Relaxed surfaces of Hf2Zr7N18Li12Mg3 (Cm)

Miller indices refer to the conventional cell with roughly a = 5.7 Å, b = 9.8 Å, c = 16.4 Å, beta = 90.1°. A slab's termination, or an adsorbate's site, needn't be the most stable one. Unless it was free, the lattice is the bulk crystal's, which may come from another functional.

A (001) slab (2 Hf, 12 Li, 3 Mg, 18 N and 7 Zr atoms), relaxed in r2SCAN with the first 17 atoms held:
42
Lattice="5.6888 0 0 -2.8485 4.9243 0 0 0 30.1936" pbc="T T F"
Mg 1.745 3.026 11.81
Li 3.713 0.049 12.935
Li -1.817 3.238 12.935
N 4.671 1.624 13.84
N 1.934 3.353 13.805
N -0.934 4.856 13.84
Hf 0.012 0.02 14.939
Zr 2.834 1.612 14.967
Zr -0.024 3.261 14.967
N 0.949 1.646 16.133
N 3.745 3.284 16.263
N 0.967 4.886 16.263
Li 1.803 0.161 17.177
Li -0.763 1.642 17.177
Mg 1.818 3.151 17.246
Li 3.786 0.179 18.372
Li -1.741 3.366 18.372
Li 3.692 3.172 7.451
Li 0.897 4.785 7.451
N 4.582 1.495 8.433
N 1.867 3.238 8.424
N -1 4.715 8.433
Zr 2.738 1.495 9.465
Zr -0.077 3.118 9.465
Hf 2.774 4.81 9.529
N 0.873 1.514 10.717
N 3.672 3.164 10.869
N 0.901 4.763 10.869
Li 1.762 0.009 11.691
Li -0.875 1.53 11.691
N 1.999 0.064 19.322
N -0.946 1.762 19.322
N 1.998 3.463 19.278
Zr 0.091 0.157 20.373
Zr 2.899 1.745 20.437
Zr 0.059 3.383 20.437
N 3.877 0.091 21.71
N 1.037 1.798 21.703
N -1.863 3.401 21.71
Li 1.96 0.106 22.612
Li -0.889 1.75 22.612
Mg 1.977 3.428 22.69

A (010) slab (6 Hf, 36 Li, 9 Mg, 54 N and 21 Zr atoms), relaxed in r2SCAN:
126
Lattice="5.6848 0 0 0.4453 16.3195 0 0 0 28.3345" pbc="T T F"
Li 3.074 2.486 7.189
Li 3.214 7.959 7.179
Li 3.362 13.384 7.196
N 1.827 6.509 7.632
N 1.689 1.053 7.654
N 3.999 4.197 7.689
N 4.139 9.649 7.712
N 1.983 11.942 7.659
N 4.289 15.08 7.716
Zr 5.753 5.307 7.777
Zr 5.9 10.747 7.793
Zr 6.051 16.176 7.793
Zr 2.929 5.348 8.986
Hf 3.077 10.792 9.011
Hf 3.228 16.227 9.011
Mg 0.953 2.199 9.088
Mg 1.103 7.647 9.085
Mg 1.25 13.084 9.098
N 4.697 1.156 9.197
N 4.858 6.602 9.183
N 4.992 12.039 9.202
Li 4.547 3.253 9.274
N 0.937 4.213 9.283
Li 4.684 8.688 9.276
N 1.104 9.659 9.296
Li 4.83 14.123 9.283
N 1.254 15.096 9.301
N 1.75 1.277 10.897
Li 3.613 2.03 10.909
Li 1.867 3.407 10.93
N 3.776 4.189 10.903
Zr 5.734 5.53 10.941
N 1.892 6.725 10.898
Li 3.755 7.474 10.908
Li 2.01 8.847 10.94
N 3.92 9.637 10.9
N 2.046 12.158 10.902
Li 3.908 12.91 10.918
Li 2.163 14.286 10.944
N 4.07 15.074 10.903
Zr 5.586 0.086 10.952
Zr 5.88 10.967 10.953
Li 4.824 3.335 12.37
Li 4.97 8.778 12.372
Li 5.121 14.22 12.379
N 0.944 4.27 12.452
Zr 2.871 5.322 12.492
N 4.742 6.675 12.547
N 1.088 9.713 12.471
Zr 3.012 10.758 12.5
N 1.239 15.153 12.472
Zr 3.165 16.199 12.499
N 4.603 1.23 12.562
N 4.899 12.111 12.564
Li 1.014 2.178 12.71
Li 1.159 7.618 12.714
Li 1.305 13.057 12.716
N 1.806 1.084 14.167
Mg 3.549 2.197 14.167
N 3.912 4.194 14.167
Zr 5.785 5.325 14.167
N 1.963 6.525 14.167
Mg 3.703 7.637 14.167
N 4.074 9.638 14.167
Hf 5.925 10.777 14.167
N 2.102 11.963 14.167
Mg 3.844 13.078 14.167
N 4.224 15.078 14.167
Hf 6.077 16.219 14.167
Li 1.014 2.178 15.624
Li 1.159 7.618 15.621
Li 1.305 13.057 15.618
N 4.603 1.23 15.772
Zr 2.871 5.322 15.843
N 4.742 6.675 15.788
Zr 3.012 10.758 15.835
N 4.899 12.111 15.771
Zr 3.165 16.199 15.835
N 0.944 4.27 15.882
N 1.088 9.713 15.863
N 1.239 15.153 15.863
Li 4.824 3.335 15.965
Li 4.97 8.778 15.962
Li 5.121 14.22 15.955
Zr 5.586 0.086 17.383
N 1.75 1.277 17.438
Li 3.613 2.03 17.426
Li 1.867 3.407 17.404
N 3.776 4.189 17.432
Zr 5.734 5.53 17.393
N 1.892 6.725 17.436
Li 3.755 7.474 17.426
Li 2.01 8.847 17.395
N 3.92 9.637 17.435
Zr 5.88 10.967 17.382
N 2.046 12.158 17.433
Li 3.908 12.91 17.417
Li 2.163 14.286 17.391
N 4.07 15.074 17.431
N 1.104 9.659 19.038
N 1.254 15.096 19.034
N 4.697 1.156 19.138
Li 4.547 3.253 19.06
N 0.937 4.213 19.051
Li 4.684 8.688 19.058
N 4.992 12.039 19.133
Li 4.83 14.123 19.052
Mg 0.953 2.199 19.247
N 4.858 6.602 19.151
Mg 1.103 7.647 19.249
Mg 1.25 13.084 19.237
Zr 2.929 5.348 19.348
Hf 3.077 10.792 19.323
Hf 3.228 16.227 19.324
Zr 5.9 10.747 20.541
Zr 6.051 16.176 20.541
N 3.999 4.197 20.645
Zr 5.753 5.307 20.557
N 4.139 9.649 20.622
N 4.289 15.08 20.619
N 1.689 1.053 20.68
N 1.827 6.509 20.703
N 1.983 11.942 20.676
Li 3.074 2.486 21.145
Li 3.362 13.384 21.138
Li 3.214 7.959 21.156

A (001) slab (2 Hf, 12 Li, 3 Mg, 18 N and 7 Zr atoms), relaxed in r2SCAN with the first 19 atoms held:
42
Lattice="5.6888 0 0 -2.8485 4.9243 0 0 0 30.1933" pbc="T T F"
Li 4.781 1.385 11.752
Mg 1.674 2.901 11.821
Li -1.195 4.832 11.752
Li 3.801 3.109 12.947
Li 0.788 4.847 12.947
N 1.861 3.227 13.817
N 4.598 1.496 13.852
N -1.007 4.729 13.852
Hf 2.779 4.817 14.949
Zr 2.761 1.485 14.98
Zr -0.097 3.134 14.98
N 0.876 1.519 16.145
N 3.672 3.156 16.274
N 0.893 4.759 16.274
Li 1.727 0.034 17.19
Li -0.835 1.512 17.19
Mg 1.745 3.026 17.257
Li 3.713 0.049 18.383
Li -1.817 3.238 18.383
Li 3.624 3.025 7.469
Li 0.804 4.651 7.469
N 4.499 1.377 8.446
N 1.786 3.096 8.441
N -1.061 4.584 8.446
Zr 2.67 1.364 9.503
Zr -0.156 2.994 9.503
Zr 2.702 4.684 9.523
N 0.804 1.394 10.746
N 3.605 3.021 10.895
N 0.81 4.633 10.895
N 4.677 1.622 19.332
N 1.93 3.345 19.287
N -0.938 4.86 19.332
Hf 0.013 0.022 20.39
Zr 2.821 1.61 20.434
Zr -0.019 3.248 20.434
N 0.957 1.659 21.698
N 3.745 3.283 21.706
N 0.967 4.886 21.706
Li 4.722 1.622 22.612
Li -0.96 4.899 22.612
Mg 1.899 3.292 22.69

A (110) slab (6 Hf, 36 Li, 9 Mg, 54 N and 21 Zr atoms), relaxed in r2SCAN with the first 42 atoms held:
126
Lattice="5.6888 0 0 0.2225 16.3241 0 0 0 28.2931" pbc="T T F"
Li 4.925 2.188 12.424
Li 5.003 7.637 12.424
Zr 2.984 10.867 12.448
Li 5.076 13.076 12.423
Zr 3.057 16.302 12.446
N 0.949 1.145 12.453
N 4.738 4.289 12.494
Zr 2.913 5.429 12.452
N 1.029 6.594 12.462
N 4.821 9.739 12.485
N 1.099 12.032 12.455
N 4.894 15.176 12.485
Mg 1.818 2.293 13.932
Mg 1.896 7.742 13.939
Mg 1.968 13.179 13.934
Zr 5.665 0.017 14.095
N 3.745 1.313 14.087
Li 3.948 3.424 14.12
Zr 5.742 5.468 14.101
N 3.826 6.764 14.074
Li 4.024 8.873 14.119
Zr 5.814 10.906 14.096
N 3.895 12.2 14.088
Li 4.095 14.31 14.12
N 2.002 4.296 14.204
N 2.084 9.745 14.217
N 2.157 15.182 14.215
N 0.967 1.351 15.689
N 4.841 4.365 15.715
N 1.026 6.802 15.688
N 4.904 9.816 15.718
N 1.116 12.238 15.69
N 4.978 15.253 15.717
Hf 2.852 0.029 15.779
Zr 2.93 5.46 15.785
Hf 3.001 10.914 15.78
Li 4.644 2.27 15.867
Li 0.937 3.465 15.856
Li 4.716 7.719 15.87
Li 1.01 8.914 15.857
Li 4.79 13.158 15.868
Li 1.087 14.351 15.855
Li 2.808 2.65 7.014
Li 2.862 8.087 7.022
Li 2.944 13.527 7.024
N 3.93 1.118 7.643
N 1.809 4.261 7.611
N 4.004 6.568 7.634
N 1.881 9.707 7.627
N 4.078 12.006 7.646
N 1.955 15.142 7.626
Zr 5.72 5.32 7.752
Zr 5.792 10.759 7.772
Zr 5.867 16.197 7.77
Zr 2.846 5.418 8.97
Zr 2.919 10.862 8.986
Zr 2.993 16.3 8.983
Li 1.253 3.158 9.071
Li 1.324 8.606 9.092
Li 1.399 14.045 9.093
N 0.844 1.12 9.222
Mg 4.698 2.175 9.162
N 4.838 4.193 9.249
N 0.922 6.566 9.197
Mg 4.771 7.619 9.159
N 0.993 12.006 9.224
Mg 4.847 13.061 9.167
N 4.916 9.639 9.28
N 4.989 15.079 9.279
N 1.991 4.247 10.834
N 2.053 9.693 10.845
N 2.127 15.13 10.844
N 3.805 1.283 10.885
Li 3.728 3.386 10.942
Zr 0.119 5.285 10.892
N 3.867 6.733 10.882
Li 3.803 8.832 10.94
Hf 0.19 10.738 10.899
N 3.952 12.17 10.888
Li 3.875 14.272 10.941
Hf 0.263 16.178 10.898
Li 1.816 2.157 10.985
Li 1.896 7.602 10.994
Li 1.965 13.042 10.992
Zr 5.686 0.131 17.252
Zr 5.763 5.58 17.267
Zr 5.834 11.019 17.253
N 3.804 1.271 17.368
Li 2.103 2.322 17.364
N 1.87 4.415 17.444
N 3.887 6.718 17.382
Li 2.191 7.773 17.358
N 1.957 9.862 17.431
N 3.951 12.157 17.369
Li 2.257 13.21 17.354
N 2.032 15.3 17.429
Mg 4.598 2.499 18.789
Mg 4.673 7.944 18.808
Mg 4.744 13.385 18.79
Zr 2.84 0.107 19.136
N 0.919 1.484 19.053
Li 1.036 3.587 19.072
N 0.994 6.929 19.07
Li 1.108 9.037 19.05
Zr 2.986 10.998 19.136
N 1.066 12.371 19.052
Li 1.186 14.468 19.054
N 4.852 4.476 19.229
Zr 2.915 5.558 19.153
N 4.929 9.923 19.208
N 5.006 15.359 19.205
Hf 0.014 0.316 20.442
Hf 0.16 11.205 20.444
N 3.925 1.531 20.498
Zr 0.09 5.759 20.489
N 3.971 6.991 20.505
N 4.07 12.422 20.5
N 1.855 4.481 20.619
N 1.904 9.947 20.612
N 1.981 15.382 20.612
Li 2.048 2.39 20.675
Li 2.111 7.864 20.653
Li 2.191 13.29 20.673
Li 3.826 3.538 21.011
Li 3.886 9.008 21.035
Li 3.982 14.431 21.028

A (11-3) slab (6 Hf, 36 Li, 9 Mg, 54 N and 21 Zr atoms), relaxed in r2SCAN with the first 42 atoms held:
126
Lattice="5.6888 0 0 -2.6342 22.2736 0 0 0 25.2801" pbc="T T F"
N 4.701 0.669 11.112
N 1.926 8.09 11.113
N -0.854 15.505 11.108
Li 4.846 5.325 11.168
Li 2.069 12.747 11.173
Li -0.702 20.177 11.168
Hf -0.07 2.582 11.507
Hf 2.844 10.003 11.507
Zr 0.073 17.425 11.519
Li 3.864 7.374 11.621
Li 1.091 14.796 11.623
Li -1.682 22.226 11.617
N 0.868 4.565 11.885
N 3.782 11.985 11.886
N 1.013 19.422 11.888
N 1.833 1.718 12.189
Mg 1.737 6.405 12.231
N -0.942 9.139 12.191
Mg -1.039 13.825 12.232
N 1.985 16.558 12.193
Mg 1.88 21.26 12.232
Zr 2.753 3.688 12.652
Zr -0.022 11.107 12.655
Zr 2.897 18.542 12.653
Li 3.628 1.135 12.891
Li 0.856 8.555 12.892
Li 3.769 15.978 12.895
N 3.664 5.773 12.996
N 0.889 13.194 12.998
N -1.879 20.617 12.982
N 4.59 2.869 13.428
N 1.815 10.29 13.43
N -0.967 17.717 13.44
Li 1.645 0.249 13.693
Li 4.559 7.671 13.694
Li 1.787 15.091 13.696
Zr -0.106 4.81 13.86
Zr 2.808 12.229 13.863
Zr 0.037 19.665 13.862
N 0.885 6.864 14.17
N 3.799 14.285 14.172
N 1.01 21.716 14.165
Li 2.091 1.909 7.58
N 5.077 4.767 7.573
Li -0.686 9.319 7.574
N 2.303 12.156 7.563
Li 2.252 16.782 7.583
N -0.47 19.624 7.574
Li 1.267 4.268 7.705
Li 1.406 19.121 7.711
Li 4.171 11.647 7.753
N 3.733 1.154 8.219
Hf 0.138 6.481 8.216
N 0.953 8.566 8.222
Zr 3.047 13.893 8.156
N -1.799 16.023 8.223
Hf 0.281 21.338 8.213
Mg 4.778 3.007 8.437
Mg 1.991 10.412 8.444
Mg -0.763 17.863 8.444
N -0.837 13.225 8.732
N 1.927 5.803 8.767
N 2.068 20.66 8.768
Li 3.701 5.107 9.045
Li 0.936 12.534 9.044
Li -1.846 19.964 9.041
Zr 5.495 0.255 9.249
N 0.919 2.32 9.226
N 3.831 9.739 9.225
Zr -0.058 15.103 9.242
N 1.068 17.161 9.209
Zr 2.718 7.671 9.252
N 4.64 6.903 9.84
N 1.862 14.326 9.824
N -0.906 21.759 9.837
Li 1.683 4.34 10.04
Li -1.081 11.782 10.048
Li 1.841 19.186 10.042
Zr 2.719 1.587 10.204
Zr -0.06 9.006 10.206
Zr 2.862 16.423 10.197
N 3.8 3.441 10.501
N 1.024 10.86 10.5
N -1.767 18.295 10.502
N 1.909 4.002 14.619
N -0.865 11.42 14.619
N 2.045 18.838 14.623
Li 4.905 1.293 14.689
Li 2.124 8.709 14.687
Li -0.65 16.132 14.69
Li 3.788 3.264 15.176
Hf 2.789 5.877 15.237
Li 1.015 10.682 15.18
Hf 0.015 13.297 15.238
Li -1.76 18.103 15.181
Zr 2.926 20.712 15.268
N 0.813 0.548 15.627
N 3.723 7.956 15.609
N 0.948 15.375 15.613
N 4.651 5.114 15.748
N 1.876 12.532 15.751
N -0.884 19.96 15.761
Mg 1.678 2.506 16.075
Zr 0.031 7.055 16.072
Mg -1.096 9.911 16.063
Zr 2.946 14.475 16.074
Mg 1.817 17.332 16.069
Zr 0.166 21.925 16.072
N 3.63 1.696 16.376
N 0.855 9.107 16.376
N -1.92 16.528 16.382
N 1.723 6.33 17.049
N -1.052 13.749 17.05
N 1.847 21.198 17.075
Li 4.687 3.747 17.206
Li 1.914 11.156 17.207
Li -0.873 18.565 17.212
Zr 5.297 1.037 17.329
Zr 2.526 8.444 17.319
Zr -0.248 15.862 17.323
N 0.54 2.771 17.743
N 3.458 10.178 17.732
N 0.679 17.599 17.736
Li 1.286 4.598 17.926
Li 4.203 12.007 17.912
Li 1.398 19.442 17.917
